Relaxed structures: amorphous In78Mg22 oxide

A learned potential made each cell by melting and quenching, and DFT then relaxed it at 0 K.

A cell of the glass, with its volume free (In32Mg9O57), relaxed in r2SCAN+rVV10:
98
Lattice="10.8918 0 0 0 10.8918 0 0 0 10.8918" pbc="T T T"
In 9.668 6.748 0.02
O 1.353 10.432 0.076
In 1.267 4.005 0.171
In 7.286 3.924 0.259
O 0.136 2.237 0.357
O 3.725 8.433 0.519
O 6.495 10.54 0.472
O 5.478 2.598 0.569
Mg 1.794 8.637 0.695
O 0.106 5.455 1.091
O 9.61 10.557 1.228
In 2.055 1.101 1.292
In 7.993 9.215 1.338
In 4.188 3.886 1.682
In 5.824 0.984 1.86
In 9.662 1.823 1.879
O 8.925 7.287 1.914
O 2.277 3.16 2.001
O 4.699 5.886 1.979
O 6.241 8.373 2.036
O 7.342 4.608 2.217
Mg 4.452 9.089 2.184
O 3.809 0.143 2.319
In 6.955 6.581 2.588
O 1.126 8.416 2.573
In 0.249 6.475 2.846
O 0.695 0.987 2.907
O 7.702 1.644 2.949
In 10.755 10.004 3.031
O 4.993 2.52 3.145
O 10.147 3.25 3.438
Mg 3.732 6.209 3.702
O 8.791 9.567 3.664
In 6.692 3.437 3.802
O 1.906 5.503 3.845
In 1.344 3.372 3.866
O 3.822 8.197 3.885
O 5.941 10.54 3.991
In 4.122 0.982 4.368
In 7.808 0.244 4.601
O 5.148 5.024 4.625
O 7.171 7.37 4.569
O 10.352 6.553 4.718
O 2.836 2.471 5.009
In 5.429 8.836 5.113
In 2.241 9.127 5.103
In 9.164 8.075 5.193
O 0.281 9.82 5.199
O 7.745 4.126 5.402
In 9.612 3.224 5.486
O 5.695 1.923 5.845
O 3.863 10.355 5.784
O 0.548 3.958 5.856
Mg 1.048 5.961 5.888
O 8.91 1.292 5.953
In 6.616 5.949 5.999
In 4.229 3.697 6.081
O 2.177 7.596 6.39
O 8.548 9.415 6.612
O 5.348 7.553 6.687
O 2.802 5.037 6.845
In 10.218 10.776 7.022
In 7.074 2.88 7.17
Mg 3.692 6.716 7.26
O 5.806 4.598 7.442
Mg 4.822 0.687 7.46
O 7.984 6.528 7.541
O 10.864 6.457 7.53
In 1.619 3.419 7.582
O 8.981 3.412 7.747
O 3.549 2.48 7.765
O 0.585 1.558 7.859
Mg 9.58 5.257 8.237
In 7.622 8.468 8.337
In 1.228 7.753 8.428
O 0.582 9.748 8.353
O 6.306 10.087 8.388
O 6.078 1.912 8.712
O 3.692 10.565 8.651
Mg 6.737 5.779 8.914
O 9.276 0.344 9.018
O 3.258 7.359 9.03
In 1.911 0.442 9.103
O 0.355 4.113 9.138
In 9.994 2.342 9.361
In 4.673 9.056 9.505
In 4.422 3.076 9.6
In 7.322 0.573 9.716
O 6.011 7.464 9.657
O 8.474 5.309 9.976
O 5.679 4.79 10.165
O 8.694 8.616 10.169
Mg 10.368 9.835 10.218
O 2.712 2.001 10.353
O 0.441 7.894 10.421
O 3.199 4.673 10.72
In 4.346 6.456 10.761
O 8.358 2.21 10.869

A cell of the glass, with its volume free (In32Mg9O57), relaxed in r2SCAN+rVV10:
98
Lattice="10.8392 0 0 0 10.8392 0 0 0 10.8392" pbc="T T T"
Mg 10.159 7.981 0.229
O 5.541 0.288 0.269
Mg 7.38 6.905 0.423
In 9.679 0.434 0.548
O 6.062 8.45 0.451
In 10.248 3.44 0.563
O 5.382 3.32 0.786
O 0.905 6.882 0.762
O 2.666 1.097 0.852
O 8.192 3.028 1.005
Mg 1.843 5.16 1.056
In 4.457 7.363 1.204
O 3.112 8.97 1.179
O 10.812 9.676 1.37
O 6.168 5.987 1.781
O 8.792 7.437 1.888
O 10.591 1.755 2.03
In 3.974 2.349 2.111
O 8.15 10.698 2.085
Mg 1.623 8.147 2.152
In 6.084 10.334 2.155
O 0.122 4.579 2.289
In 1.324 0.331 2.399
In 6.975 4.015 2.425
O 2.77 4.082 2.388
O 3.115 6.896 2.896
O 5.525 8.593 3.029
In 10.029 6.169 3.143
In 9.377 9.217 3.056
O 5.1 0.904 3.397
In 6.925 7.072 3.455
O 2.392 1.756 3.599
O 5.232 3.595 3.591
O 0.244 7.924 3.613
Mg 9.472 1.521 3.669
O 8.122 5.346 3.735
O 2.42 9.749 3.656
In 1.187 3.476 3.761
In 3.887 5.158 3.796
O 7.913 2.646 3.914
O 10.471 10.695 4.055
In 3.919 8.294 4.312
O 5.252 6.478 4.725
O 8.044 8.422 4.668
In 3.47 0.575 4.963
In 6.162 2.283 5.032
O 10.547 2.682 4.964
In 0.943 9.461 5.193
O 2.362 4.707 5.262
O 10.265 5.739 5.278
In 8.875 4.058 5.463
O 4.735 9.806 5.66
O 2.701 7.918 5.992
Mg 9.108 7.37 6.073
O 1.84 0.206 6.174
O 7.163 0.83 6.235
O 4.313 2.145 6.242
O 6.851 3.909 6.219
In 1.235 6.404 6.175
In 6.831 9.602 6.256
Mg 0.505 1.621 6.525
O 0.009 8.168 6.519
In 5.982 5.78 6.552
O 8.11 6.031 7.143
In 3.069 3.854 7.188
O 10.06 0.4 7.288
O 5.919 7.797 7.251
O 8.351 8.846 7.449
O 9.374 3.311 7.48
In 4.072 8.812 7.457
O 1.374 2.86 7.754
O 4.402 5.298 7.77
In 8.414 1.436 7.858
In 4.887 1.403 8.146
O 1.415 5.733 8.117
In 10.23 9.413 8.121
O 5.711 10.304 8.259
Mg 7.506 7.34 8.449
In 8.005 4.445 8.632
Mg 0.23 4.225 8.699
O 6.756 2.576 8.775
O 3.093 0.458 8.858
O 3.879 3.003 9.12
O 3.47 8.418 9.316
O 0.452 8.631 9.586
O 6.675 5.766 9.653
In 1.9 7.095 9.676
In 1.941 2.039 9.753
O 8.162 0.478 9.887
In 4.822 4.721 9.864
O 9.578 4.821 9.912
In 6.878 9.677 9.876
O 8.406 8.138 10.031
O 10.666 1.679 10.07
O 1.295 3.921 10.485
In 3.527 10.228 10.53
In 6.768 1.99 10.783
O 3.451 5.941 10.838

A cell of the glass, with its volume free (In32Mg9O57), relaxed in r2SCAN+rVV10:
98
Lattice="10.8076 0 0 0 10.8076 0 0 0 10.8076" pbc="T T T"
O 0.811 4.479 0.301
Mg 0.173 8.017 0.255
O 5.17 7.974 0.321
In 2.276 6.06 0.359
In 3.89 9.639 0.476
O 2.123 0.889 0.687
O 9.815 1.737 0.712
In 8.017 5.772 0.675
In 4.933 4.243 0.782
In 8.372 9.134 0.75
In 6.555 1.108 0.889
Mg 1.974 2.997 1.003
In 0.268 0.111 1.062
O 4.867 0.207 1.751
O 6.358 3.004 1.767
O 3.173 4.58 1.825
O 0.938 6.787 1.837
O 7.533 7.585 1.916
O 10.195 9.015 1.871
O 8.092 0.277 2.224
Mg 5.515 7.836 2.25
In 0.042 4.989 2.449
O 8.772 5.025 2.435
Mg 9.402 1.885 2.575
O 0.689 3.051 2.615
O 5.683 5.789 2.643
O 3.545 8.76 2.562
O 10.749 0.507 3.214
In 1.941 7.773 3.339
Mg 4.075 5.109 3.508
In 7.497 6.432 3.699
In 4.27 10.431 3.73
Mg 7.022 0.096 3.764
In 6.66 3.225 3.806
O 6.055 9.247 3.818
In 9.613 9.578 3.77
In 1.085 1.904 4.25
O 5.747 1.353 4.363
O 8.718 2.496 4.372
O 2.871 6.292 4.424
O 10.758 5.691 4.591
O 0.65 8.852 4.59
O 2.858 0.941 4.726
O 4.837 3.819 4.795
O 8.632 7.836 4.811
O 7.494 4.804 5.053
O 8.262 10.429 5.178
O 5.728 7.055 5.368
O 0.707 3.399 5.628
O 3.639 9.313 5.584
In 9.454 4.317 5.698
In 6.793 8.837 5.798
In 1.768 10.155 5.828
In 10.461 7.384 5.913
In 1.788 5.208 5.983
Mg 3.771 7.343 6.03
In 4.659 1.974 6.079
O 0.239 0.793 6.199
In 8.911 1.283 6.197
In 5.752 5.186 6.279
O 1.654 7.243 6.661
O 5.62 0.205 6.892
O 3.716 5.4 6.857
Mg 1.075 2.403 7.292
O 8.842 3.082 7.334
O 9.71 5.846 7.295
O 9.937 8.673 7.439
O 3.046 2.059 7.488
O 5.538 3.432 7.548
Mg 4.141 9.882 7.581
O 6.944 8.764 7.906
O 1.437 4.255 7.99
O 6.829 5.986 8.028
O 4.13 7.974 7.981
O 1.975 9.992 7.951
O 8.751 0.51 8.171
In 8.509 7.384 8.299
In 10.651 10.371 8.357
In 3.543 4.049 8.48
In 2.137 7.915 8.615
In 6.695 0.042 8.67
In 7.168 3.944 8.771
O 0.543 1.538 8.975
In 10.728 4.988 9.163
In 5.406 7.019 9.341
O 4.357 10.656 9.434
In 2.731 1.157 9.472
In 9.295 2.076 9.613
O 0.764 6.776 9.639
O 7.068 2.012 9.761
O 3.796 5.68 9.841
O 8.945 4.252 9.922
O 3.559 2.969 10.333
O 10.291 9.748 10.289
O 6.359 5.153 10.438
O 8.911 7.312 10.36
O 6.983 10.195 10.581
O 2.234 8.458 10.733

A cell of the glass, with its volume free (In32Mg9O57), relaxed in r2SCAN+rVV10:
98
Lattice="10.826 0 0 0 10.826 0 0 0 10.826" pbc="T T T"
O 5.108 1.241 0.037
O 3.594 9.897 0.113
O 9.688 6.615 0.218
Mg 7.955 8.182 0.247
O 6.461 9.602 0.219
O 1.028 8.358 0.527
In 9.761 2.003 0.569
O 6.886 6.535 0.796
O 3.784 6.994 0.827
O 0.553 0.784 0.999
O 3.36 3.241 0.957
O 9.34 9.228 1.146
In 2.704 5.19 1.238
Mg 2.742 8.618 1.269
O 8.138 1.016 1.457
O 9.498 3.898 1.454
In 4.97 10.42 1.648
O 6.256 3.692 1.792
In 7.804 5.087 2.144
In 10.493 7.631 2.079
In 5.379 6.808 2.321
O 1.345 5.688 2.684
Mg 8.84 10.366 2.684
In 1.241 0.179 2.84
O 3.078 9.918 2.786
In 6.939 1.995 2.872
O 4.084 5.132 2.948
O 5.554 8.797 2.949
O 5.045 1.201 3.031
In 3.87 2.893 3.003
O 9.44 6.11 3.113
O 1.991 2.061 3.368
In 10.654 4.463 3.406
O 0.752 8.86 3.375
O 6.793 6.092 3.746
O 10.257 0.37 3.889
O 8.695 8.726 3.853
O 7.546 0.393 4.21
O 7.858 3.242 4.192
In 2.749 5.526 4.51
In 6.795 9.298 4.576
Mg 8.573 6.912 4.713
O 10.611 2.993 4.793
In 3.214 9.367 4.787
Mg 6.949 4.698 5.136
In 10.386 9.393 5.109
In 9.012 1.619 5.223
O 3.435 3.588 5.192
O 3.622 7.259 5.267
O 0.865 5.358 5.379
In 1.777 2.23 5.455
O 5.085 9.537 5.803
O 2.899 0.484 5.94
O 8.638 5.265 5.956
O 1.516 8.953 6.016
O 7.263 7.857 6.135
O 9.995 7.632 6.187
Mg 10.257 4.159 6.438
O 5.772 5.21 6.63
In 5.298 7.306 6.574
O 9.657 10.808 6.634
In 1.126 6.9 6.747
In 4.98 0.484 6.938
O 5.711 2.418 6.952
O 8.976 2.632 7.121
O 0.82 2.798 7.216
In 4.239 3.911 7.233
In 8.658 6.654 7.517
O 2.729 5.328 7.605
In 1.871 9.893 7.809
In 7.283 3.376 7.963
In 8.557 9.723 8.083
Mg 10.35 1.571 8.224
O 10.6 5.659 8.238
O 6.611 10.597 8.325
O 3.825 10.456 8.411
O 2.075 7.817 8.477
O 5.115 7.606 8.666
In 1.551 3.894 8.822
O 10.502 8.966 8.755
O 3.343 2.759 8.885
O 7.855 5.179 8.88
O 1.187 0.493 9.14
O 7.902 7.916 9.056
In 3.492 6.462 9.326
O 5.016 4.974 9.545
Mg 5.153 9.421 9.487
O 9.2 0.527 9.641
Mg 6.448 6.364 9.626
O 10.564 3.08 9.748
In 0.407 7.195 9.712
In 3.138 0.954 9.984
O 7.27 2.763 9.955
In 9.443 4.772 10.164
O 1.742 5.483 10.239
In 7.127 0.667 10.28
In 10.756 10.068 10.546
In 5.284 3.338 10.77

A cell of the glass, with its volume free (In32Mg9O57), relaxed in r2SCAN+rVV10:
98
Lattice="10.8803 0 0 0 10.8803 0 0 0 10.8803" pbc="T T T"
In 5.381 9.885 0.107
O 9.979 9.123 0.256
O 7.636 6.179 0.391
O 2.114 8.437 0.44
Mg 7.662 1.352 0.515
O 3.467 2.481 0.637
In 1.336 2.324 0.825
O 2.167 5.505 0.83
O 7.518 3.388 0.93
In 0.363 7.552 0.918
O 3.619 10.602 1.04
In 9.258 5.075 1.205
O 4.836 8.071 1.361
O 6.473 0.144 1.513
In 3.854 4.329 1.493
Mg 10.843 10.542 1.585
O 9.131 0.63 1.869
O 10.679 3.701 1.928
O 7.786 8.392 2.011
In 2.912 8.985 2.374
O 0.897 1.194 2.528
O 10.454 6.422 2.483
In 4.77 0.603 2.634
In 6.288 7.044 2.594
O 0.754 9.145 2.738
O 5.224 5.185 2.827
In 1.319 5.311 2.929
In 6.767 3.761 2.957
In 7.958 10.192 3.008
In 9.846 2.18 3.083
O 7.97 5.494 3.103
O 2.653 3.738 3.208
O 2.646 7.058 3.32
O 5.135 2.425 3.475
O 3.378 10.511 3.906
O 8.003 2.468 3.961
O 6.34 10.753 4.151
In 1.805 1.256 4.329
O 5.59 7.876 4.421
In 9.41 5.845 4.504
In 3.992 3.721 4.837
In 0.438 8.966 4.777
O 9.378 10.15 4.786
O 10.774 2.199 4.927
O 0.434 4.995 4.851
In 3.741 7.263 5.067
In 6.466 1.645 5.249
O 9.932 7.533 5.531
Mg 5.567 9.599 5.48
O 5.935 3.709 5.631
O 2.899 2.18 5.818
O 1.258 10.672 5.844
O 1.755 7.701 5.983
O 3.432 5.39 6.076
In 9.934 0.783 6.229
Mg 10.631 3.679 6.279
Mg 1.458 5.813 6.287
O 8.934 4.86 6.369
O 5.301 0.519 6.657
O 4.11 8.791 6.697
In 3.257 0.263 6.766
In 8.752 8.598 6.754
O 7.895 1.756 6.856
O 6.872 9.315 6.92
In 7.29 3.866 7.187
O 10.704 2.158 7.616
O 9.3 10.329 7.712
O 0.55 4.958 7.753
In 2.416 8.257 7.922
In 4.228 5.06 8.112
O 5.997 6.156 8.162
In 5.707 8.177 8.215
In 7.201 0.289 8.286
In 9.676 5.778 8.439
Mg 1.544 2.37 8.466
O 5.745 3.51 8.647
O 8.794 7.577 8.596
O 2.863 0.838 8.747
O 2.936 3.657 8.833
O 1.164 9.497 8.808
O 2.717 6.436 8.896
O 8.456 4.158 9.029
Mg 9.698 2.635 9.243
O 4.099 8.811 9.487
In 10.342 10.452 9.502
In 4.313 2.176 9.565
Mg 1.422 4.962 9.723
O 6.887 9.222 9.697
O 8.743 1.024 9.789
O 5.892 0.87 9.852
O 0.535 3.182 10.031
In 6.702 4.68 10.181
Mg 2.401 10.24 10.227
O 10.501 6.007 10.484
O 4.768 5.257 10.687
In 8.246 8.064 10.731
In 3.608 7.036 10.803
O 0.829 0.427 10.852
